Relaxed structures: In0.0625Ga0.9375As0.75P0.25/In0.4375Al0.5Ga0.0625As on In0.375Al0.625As(001)

Each layer is strained to the substrate's lattice, and an alloy is one quasirandom cell.

Bulk In0.0625Ga0.9375As0.75P0.25, strained in its (001) plane (12 As, 15 Ga, 1 In and 4 P atoms), relaxed in r2SCAN+rVV10:
32
Lattice="8.235 0 0 0 8.235 0 0 0 10.8757" pbc="T T T"
In 0.007 8.191 0.632
Ga 4.065 4.122 0.702
Ga 0.056 4.165 0.656
Ga 4.108 8.232 0.673
P 2.052 4.128 2.025
As 6.185 4.128 2.025
As 2.142 8.232 2.109
As 6.093 8.231 2.11
Ga 2.065 2.123 3.375
Ga 6.167 2.08 3.434
Ga 2.073 6.117 3.385
Ga 6.159 6.159 3.445
As 0.022 2.066 4.769
As 4.093 2.08 4.793
As 0.022 6.17 4.77
As 4.092 6.156 4.796
Ga 0.059 0 6.145
Ga 0.053 4.117 6.149
Ga 4.063 4.124 6.164
Ga 4.058 8.229 6.157
P 2.064 4.119 7.47
As 6.17 4.121 7.456
P 2.05 8.227 7.493
As 6.184 8.226 7.487
Ga 2.068 2.071 8.751
Ga 6.164 2.081 8.823
Ga 2.032 6.156 8.78
Ga 6.21 6.146 8.854
As 0.02 2.158 10.112
P 0.024 6.075 10.102
As 4.097 2.065 10.184
As 4.101 6.169 10.181

A superlattice of the two layers (14 Al, 43 As, 23 Ga, 11 In and 5 P atoms), relaxed in r2SCAN:
96
Lattice="8.235 0 0 0 8.235 0 0 0 33.9071" pbc="T T T"
Ga 4.13 8.222 0.643
In 8.22 8.21 0.604
Ga 0.033 4.134 0.656
Ga 4.085 4.13 0.696
P 2.053 4.116 2
As 6.181 4.134 2.048
As 2.143 8.234 2.061
As 6.091 8.218 2.113
Ga 2.072 2.115 3.361
Ga 6.16 2.074 3.433
Ga 2.071 6.117 3.359
Ga 6.161 6.158 3.459
As 0.025 2.061 4.757
As 4.09 2.075 4.797
As 0.031 6.17 4.765
As 4.083 6.156 4.792
Ga 0.057 4.114 6.142
Ga 0.062 8.234 6.139
Ga 4.061 4.123 6.168
Ga 4.055 8.225 6.163
P 2.061 4.12 7.475
As 6.174 4.12 7.461
P 2.047 8.226 7.494
As 6.189 8.224 7.488
Ga 2.066 2.068 8.752
Ga 6.17 2.077 8.832
Ga 2.028 6.157 8.788
Ga 6.217 6.146 8.862
As 0.027 2.155 10.13
P 0.028 6.077 10.126
As 4.092 2.057 10.182
As 4.098 6.177 10.184
In 0.017 8.193 11.542
Ga 4.103 0 11.569
Ga 4.06 4.119 11.561
Ga 0.063 4.163 11.557
P 2.077 4.129 12.923
As 6.163 4.123 12.884
As 6.089 0.005 13.002
As 2.149 8.233 13.038
Ga 2.089 2.139 14.306
Ga 6.148 2.099 14.323
Ga 2.103 6.105 14.311
Ga 6.138 6.146 14.304
As 0.005 2.158 15.645
As 8.225 6.081 15.612
As 4.133 6.16 15.747
As 4.114 2.079 15.757
Al 4.136 4.128 17.128
Al 8.216 4.134 17.088
Al 4.127 8.226 17.134
In 8.224 8.223 17.117
As 2.048 4.209 18.433
As 6.185 4.117 18.511
As 6.082 0.01 18.645
As 2.153 8.151 18.585
In 2.071 2.114 20.006
Al 6.163 2.11 19.97
Al 2.071 6.126 19.96
Al 6.161 6.134 19.952
As 4.12 6.062 21.338
As 8.228 6.088 21.317
As 8.117 2.154 21.446
As 4.239 2.165 21.469
Al 4.145 4.154 22.876
Ga 8.192 4.161 22.867
In 4.155 8.194 22.878
In 8.194 8.2 22.882
As 2.062 4.127 24.196
As 6.157 4.237 24.313
As 2.057 0.005 24.402
As 6.175 8.133 24.52
In 2.077 2.126 25.896
In 6.158 2.122 25.891
In 2.078 6.123 25.899
Al 6.163 6.127 25.893
As 8.125 6.053 27.343
As 4.234 6.161 27.417
As 4.121 2.062 27.534
As 8.232 2.171 27.463
Al 4.149 4.146 28.837
Al 8.198 4.152 28.873
Al 4.159 8.196 28.852
In 8.194 8.193 28.855
As 2.076 4.24 30.156
As 6.15 4.122 30.286
As 2.161 8.115 30.267
As 6.073 8.231 30.414
In 2.096 2.095 31.667
Al 6.137 2.105 31.725
Al 2.102 6.137 31.704
Al 6.137 6.13 31.732
As 0.011 6.062 33.024
As 8.153 2.165 33.103
As 4.197 2.08 33.229
As 4.111 6.15 33.161
